Relaxed structures: P63mc GaN(0001)B on P-3m1 ZrS2(0001)

4 cells of GaN(0001)B on 3 of ZrS2(0001), with [2-1-10] along [1-100]; the film is strained by +0.1% and +0.1% in the plane and +0.0% along its normal. The learned potential PET-MAD placed the film on the substrate, for up to three pairs of terminations. DFT then relaxed up to 6 Å on each side of the interface, with the rest of the substrate held and the rest of the film rigid, and the same atoms of each slab alone.

The interface (36 Ga, 36 N, 24 S and 12 Zr atoms), relaxed in r2SCAN+rVV10:
108
Lattice="0 6.3703 0 -5.5168 -3.1851 0 0 0 60.48" pbc="T T F"
S -1.84 1.054 7.899
S -3.679 4.239 7.899
S -0.001 4.239 7.899
Zr -3.682 -0.012 9.338
Zr -1.843 3.173 9.338
Zr -0.004 6.358 9.338
S -3.678 2.12 10.771
S 0 2.119 10.771
S -1.839 5.305 10.771
S -3.678 -2.123 13.693
S -1.839 1.062 13.693
S 0 4.247 13.693
Zr -3.678 0 15.134
Zr 0 0 15.134
Zr -1.839 3.185 15.134
S -1.839 -1.062 16.575
S -3.678 2.123 16.575
S 0 2.123 16.575
S -3.678 -2.123 19.55
S -1.839 1.062 19.55
S 0 4.247 19.55
Zr -3.678 0 20.99
Zr 0 0 20.99
Zr -1.839 3.185 20.99
S -1.839 -1.062 22.431
S -3.678 2.123 22.431
S 0 2.123 22.431
S -3.73 -2.108 25.37
S -1.822 1.089 25.369
S -0.007 4.208 25.369
Zr -3.61 0.037 26.794
Zr -1.923 3.238 26.794
Zr -0.024 6.283 26.794
S -0.013 2.125 28.217
S -1.852 -1.061 28.297
S -3.691 2.124 28.271
Ga -0.026 2.127 30.505
N -4.688 -2.539 31.516
N -4.688 0.424 31.515
N -1.738 2.128 31.515
N -1.866 -1.057 31.679
Ga -3.705 2.128 31.862
Ga -3.624 -1.058 32.284
Ga -0.987 0.465 32.284
Ga -0.987 3.791 32.283
N -3.705 2.128 33.992
N -3.705 -1.058 34.214
N -0.947 0.535 34.214
N -0.946 3.721 34.214
Ga -1.866 -1.057 34.813
Ga -4.61 0.559 34.764
Ga -1.894 2.128 34.764
Ga -4.611 3.696 34.764
N -4.624 -2.65 36.734
N -1.866 -1.057 36.734
N -4.624 0.535 36.734
N -1.866 2.128 36.734
Ga -3.705 -1.057 37.373
Ga -0.946 0.535 37.373
Ga -3.705 2.128 37.373
Ga -0.946 3.721 37.373
N -3.705 -1.057 39.326
N -0.946 0.535 39.326
N -3.705 2.128 39.326
N -0.946 3.721 39.326
Ga -4.624 -2.65 39.965
Ga -1.866 -1.057 39.965
Ga -4.624 0.535 39.965
Ga -1.866 2.128 39.965
N -4.624 -2.65 41.917
N -1.866 -1.057 41.917
N -4.624 0.535 41.917
N -1.866 2.128 41.917
Ga -3.705 -1.057 42.556
Ga -0.946 0.535 42.556
Ga -3.705 2.128 42.556
Ga -0.946 3.721 42.556
N -3.705 -1.057 44.509
N -0.946 0.535 44.509
N -3.705 2.128 44.509
N -0.946 3.721 44.509
Ga -4.624 -2.65 45.148
Ga -1.866 -1.057 45.148
Ga -4.624 0.535 45.148
Ga -1.866 2.128 45.148
N -4.624 -2.65 47.1
N -1.866 -1.057 47.1
N -4.624 0.535 47.1
N -1.866 2.128 47.1
Ga -3.705 -1.057 47.74
Ga -0.946 0.535 47.74
Ga -3.705 2.128 47.74
Ga -0.946 3.721 47.74
N -3.704 -1.057 49.694
N -0.953 0.532 49.695
N -3.703 2.12 49.694
N -0.949 3.718 49.669
Ga -4.624 -2.653 50.238
Ga -4.662 0.533 50.359
Ga -1.848 2.158 50.361
Ga -1.848 5.278 50.361
N -4.626 -2.654 52.313
N -1.866 -1.065 52.293
N -4.634 0.532 52.293
N -1.865 2.128 52.294
Ga -3.679 -1.011 52.587
Ga -1.002 0.531 52.586
Ga -3.678 2.075 52.586

The strained slab of P63mc GaN(0001)B alone (36 Ga and 36 N atoms), relaxed in r2SCAN+rVV10:
72
Lattice="0 6.3703 0 -5.5168 -3.1851 0 0 0 35.84" pbc="T T F"
Ga -0.028 2.129 6.901
N -4.686 -2.543 7.856
N -1.867 -1.056 7.949
N -4.687 0.432 7.856
N -1.746 2.129 7.856
Ga -3.706 2.129 8.215
Ga -3.59 -1.056 8.617
Ga -1.006 0.436 8.617
Ga -1.006 3.823 8.617
N -3.707 2.129 10.319
N -3.709 -1.056 10.541
N -0.947 0.539 10.541
N -0.947 3.72 10.541
Ga -1.868 -1.056 11.149
Ga -4.615 0.557 11.102
Ga -1.891 2.129 11.102
Ga -4.614 3.702 11.102
N -4.627 -2.648 13.066
N -1.868 -1.055 13.066
N -4.627 0.537 13.066
N -1.868 2.13 13.066
Ga -3.707 -1.055 13.705
Ga -0.949 0.537 13.705
Ga -3.707 2.13 13.705
Ga -0.949 3.722 13.705
N -3.707 -1.055 15.657
N -0.949 0.537 15.657
N -3.707 2.13 15.657
N -0.949 3.722 15.657
Ga -4.627 -2.648 16.296
Ga -1.868 -1.055 16.296
Ga -4.627 0.537 16.296
Ga -1.868 2.13 16.296
N -4.627 -2.648 18.249
N -1.868 -1.055 18.249
N -4.627 0.537 18.249
N -1.868 2.13 18.249
Ga -3.707 -1.055 18.888
Ga -0.949 0.537 18.888
Ga -3.707 2.13 18.888
Ga -0.949 3.722 18.888
N -3.707 -1.055 20.84
N -0.949 0.537 20.84
N -3.707 2.13 20.84
N -0.949 3.722 20.84
Ga -4.627 -2.648 21.48
Ga -1.868 -1.055 21.48
Ga -4.627 0.537 21.48
Ga -1.868 2.13 21.48
N -4.627 -2.648 23.432
N -1.868 -1.055 23.432
N -4.627 0.537 23.432
N -1.868 2.13 23.432
Ga -3.707 -1.055 24.071
Ga -0.949 0.537 24.071
Ga -3.707 2.13 24.071
Ga -0.949 3.722 24.071
N -3.706 -1.055 26.026
N -0.955 0.533 26.027
N -3.705 2.122 26.025
N -0.951 3.72 26
Ga -4.626 -2.651 26.57
Ga -4.664 0.534 26.691
Ga -1.85 2.159 26.693
Ga -1.85 5.279 26.693
N -4.628 -2.652 28.645
N -1.868 -1.063 28.625
N -4.637 0.533 28.625
N -1.867 2.13 28.626
Ga -3.681 -1.009 28.919
Ga -1.004 0.533 28.918
Ga -3.68 2.077 28.918

The interface (36 Ga, 36 N, 24 S and 12 Zr atoms), relaxed in r2SCAN+rVV10:
108
Lattice="0 6.3703 0 -5.5168 -3.1851 0 0 0 60.48" pbc="T T F"
S -1.84 1.054 7.454
S -3.679 4.239 7.454
S -0.001 4.239 7.454
Zr -3.682 -0.012 8.892
Zr -1.843 3.173 8.892
Zr -0.004 6.358 8.892
S -3.678 2.12 10.326
S 0 2.119 10.326
S -1.839 5.305 10.326
S -3.678 -2.123 13.248
S -1.839 1.062 13.248
S 0 4.247 13.248
Zr -3.678 0 14.688
Zr 0 0 14.688
Zr -1.839 3.185 14.688
S -1.839 -1.062 16.129
S -3.678 2.123 16.129
S 0 2.123 16.129
S -3.678 -2.123 19.104
S -1.839 1.062 19.104
S 0 4.247 19.104
Zr -3.678 0 20.545
Zr 0 0 20.545
Zr -1.839 3.185 20.545
S -1.839 -1.062 21.986
S -3.678 2.123 21.986
S 0 2.123 21.986
S -5.505 1.082 24.918
S -1.849 1.083 24.918
S -3.675 4.247 24.918
Zr -3.677 0.003 26.355
Zr -0.008 0.02 26.354
Zr -1.828 3.204 26.359
S -5.515 -1.048 27.767
S -1.837 -1.046 27.765
S -3.677 2.138 27.86
N -3.644 -1.041 30.524
N -0.937 0.525 30.524
N -0.934 3.768 30.524
Ga -1.839 -1.039 31.042
Ga -4.712 -2.433 31.071
Ga -4.711 0.354 31.071
Ga -1.61 2.147 31.071
N -4.589 -2.649 33.02
N -4.587 0.573 33.02
N -1.861 2.148 33.02
N -1.84 -1.038 33.061
Ga -3.656 -1.038 33.639
Ga -0.932 0.535 33.639
Ga -0.931 3.76 33.639
Ga -3.679 2.148 33.653
N -3.681 -1.038 35.599
N -0.922 0.554 35.599
N -3.681 2.147 35.599
N -0.922 3.74 35.599
Ga -4.6 -2.631 36.239
Ga -1.842 -1.038 36.239
Ga -4.6 0.555 36.239
Ga -1.842 2.147 36.239
N -4.6 -2.631 38.191
N -1.842 -1.038 38.191
N -4.6 0.555 38.191
N -1.842 2.147 38.191
Ga -3.681 -1.038 38.83
Ga -0.922 0.554 38.83
Ga -3.681 2.147 38.83
Ga -0.922 3.74 38.83
N -3.681 -1.038 40.783
N -0.922 0.554 40.783
N -3.681 2.147 40.783
N -0.922 3.74 40.783
Ga -4.6 -2.631 41.422
Ga -1.842 -1.038 41.422
Ga -4.6 0.555 41.422
Ga -1.842 2.147 41.422
N -4.6 -2.631 43.374
N -1.842 -1.038 43.374
N -4.6 0.555 43.374
N -1.842 2.147 43.374
Ga -3.681 -1.038 44.013
Ga -0.922 0.554 44.013
Ga -3.681 2.147 44.013
Ga -0.922 3.74 44.013
N -3.681 -1.038 45.966
N -0.922 0.554 45.966
N -3.681 2.147 45.966
N -0.922 3.74 45.966
Ga -4.6 -2.631 46.605
Ga -1.842 -1.038 46.605
Ga -4.6 0.555 46.605
Ga -1.842 2.147 46.605
N -4.6 0.551 48.528
N -4.634 -2.634 48.569
N -1.825 -1.013 48.569
N -1.825 2.115 48.568
Ga -3.671 -1.057 49.129
Ga -3.671 2.159 49.129
Ga -0.939 3.736 49.129
Ga -0.922 0.552 49.363
N -3.694 -1.022 51.056
N -3.694 2.118 51.055
N -0.896 3.733 51.056
Ga -4.599 0.549 51.335
N -0.923 0.549 51.507
Ga -1.94 2.313 51.934
Ga -4.403 3.734 51.934
Ga -1.939 5.157 51.932
N -2.76 3.735 53.033

The strained slab of P63mc GaN(0001)B alone (36 Ga and 36 N atoms), relaxed in r2SCAN+rVV10:
72
Lattice="0 6.3703 0 -5.5168 -3.1851 0 0 0 35.84" pbc="T T F"
N -3.652 -1.036 6.676
N -0.943 0.527 6.676
N -0.943 3.77 6.676
Ga -4.723 -2.424 7.236
Ga -1.846 -1.037 7.192
Ga -4.723 0.351 7.236
Ga -1.61 2.149 7.236
N -4.595 -2.646 9.182
N -1.846 -1.037 9.22
N -4.595 0.572 9.182
N -1.865 2.148 9.182
Ga -3.661 -1.037 9.803
Ga -0.939 0.535 9.803
Ga -3.685 2.148 9.814
Ga -0.939 3.761 9.803
N -3.685 -1.037 11.763
N -0.926 0.555 11.763
N -3.685 2.148 11.763
N -0.926 3.74 11.763
Ga -4.604 -2.63 12.402
Ga -1.846 -1.037 12.402
Ga -4.604 0.555 12.402
Ga -1.846 2.148 12.402
N -4.604 -2.63 14.354
N -1.846 -1.037 14.354
N -4.604 0.555 14.354
N -1.846 2.148 14.354
Ga -3.685 -1.037 14.993
Ga -0.926 0.555 14.993
Ga -3.685 2.148 14.993
Ga -0.926 3.74 14.993
N -3.685 -1.037 16.946
N -0.926 0.555 16.946
N -3.685 2.148 16.946
N -0.926 3.74 16.946
Ga -4.604 -2.63 17.585
Ga -1.846 -1.037 17.585
Ga -4.604 0.555 17.585
Ga -1.846 2.148 17.585
N -4.604 -2.63 19.537
N -1.846 -1.037 19.537
N -4.604 0.555 19.537
N -1.846 2.148 19.537
Ga -3.685 -1.037 20.177
Ga -0.926 0.555 20.177
Ga -3.685 2.148 20.177
Ga -0.926 3.74 20.177
N -3.685 -1.037 22.129
N -0.926 0.555 22.129
N -3.685 2.148 22.129
N -0.926 3.74 22.129
Ga -4.604 -2.63 22.768
Ga -1.846 -1.037 22.768
Ga -4.604 0.555 22.768
Ga -1.846 2.148 22.768
N -4.638 -2.634 24.732
N -1.829 -1.012 24.732
N -4.604 0.552 24.691
N -1.829 2.116 24.731
Ga -3.676 -1.056 25.292
Ga -3.675 2.16 25.292
Ga -0.943 3.737 25.292
Ga -0.926 0.553 25.526
N -3.698 -1.021 27.219
N -3.698 2.119 27.218
N -0.9 3.734 27.219
Ga -4.604 0.549 27.498
N -0.928 0.55 27.67
Ga -1.944 2.314 28.097
Ga -4.407 3.735 28.097
Ga -1.943 5.158 28.095
N -2.764 3.736 29.196
